Relaxed structures: P-6m2 WN(10-10) on P63/mmc RhTe(10-10)

8 cells of WN(10-10) on 3 of RhTe(10-10), with [1-210] along [0001]; the film is strained by +4.0% and +0.1% in the plane and −1.3% along its normal. The learned potential PET-MAD placed the film on the substrate, for up to three pairs of terminations. DFT then relaxed up to 6 Å on each side of the interface, with the rest of the substrate held and the rest of the film rigid, and the same atoms of each slab alone.

The strained slab of P-6m2 WN(10-10) alone (40 N and 40 W atoms), relaxed in r2SCAN+rVV10:
80
Lattice="0 5.6933 0 -12.0173 0 0 0 0 24" pbc="T T F"
N -10.506 0.005 6.844
N -7.502 0.005 6.844
N -4.497 0.005 6.844
N -1.493 0.005 6.844
N -10.506 2.852 6.844
N -7.502 2.852 6.844
N -4.497 2.852 6.844
N -1.493 2.852 6.844
W -12.007 1.429 7.542
W -9.003 1.429 7.542
W -5.999 1.429 7.542
W -2.994 1.429 7.542
W -12.008 4.275 7.542
W -9.003 4.276 7.542
W -5.999 4.276 7.542
W -2.995 4.276 7.542
N -10.506 1.429 9.181
N -7.502 1.429 9.181
N -4.496 1.429 9.181
N -1.494 1.429 9.181
N -10.506 4.275 9.181
N -7.501 4.275 9.181
N -4.498 4.275 9.181
N -1.492 4.275 9.181
W -12.009 0.006 9.927
W -9.005 0.005 9.928
W -6 0.006 9.927
W -2.996 0.005 9.927
W -12.011 2.851 9.927
W -9.007 2.852 9.928
W -6.003 2.851 9.927
W -2.998 2.853 9.928
N -10.505 0.005 11.568
N -7.501 0.005 11.568
N -4.497 0.005 11.568
N -1.492 0.005 11.568
N -10.505 2.851 11.568
N -7.501 2.851 11.568
N -4.497 2.851 11.568
N -1.492 2.851 11.568
W -12.006 1.429 12.377
W -9.002 1.429 12.377
W -5.998 1.429 12.377
W -2.993 1.429 12.377
W -12.006 4.276 12.377
W -9.002 4.276 12.377
W -5.998 4.276 12.377
W -2.993 4.276 12.377
N -10.501 1.429 13.987
N -7.497 1.429 13.987
N -4.492 1.429 13.987
N -1.488 1.429 13.987
N -10.501 4.276 13.987
N -7.497 4.276 13.987
N -4.492 4.276 13.987
N -1.488 4.276 13.987
W -11.989 0.006 14.827
W -8.985 0.006 14.827
W -5.981 0.006 14.827
W -2.976 0.006 14.827
W -11.989 2.853 14.827
W -8.985 2.853 14.827
W -5.981 2.853 14.827
W -2.976 2.853 14.827
N -10.495 0.006 16.467
N -7.491 0.006 16.467
N -4.487 0.006 16.467
N -1.482 0.006 16.467
N -10.495 2.852 16.467
N -7.491 2.852 16.467
N -4.487 2.852 16.467
N -1.482 2.852 16.467
W -12.004 1.427 17.137
W -9 1.427 17.137
W -5.995 1.427 17.137
W -2.991 1.427 17.137
W -12.004 4.274 17.137
W -9 4.274 17.137
W -5.995 4.274 17.137
W -2.991 4.274 17.137
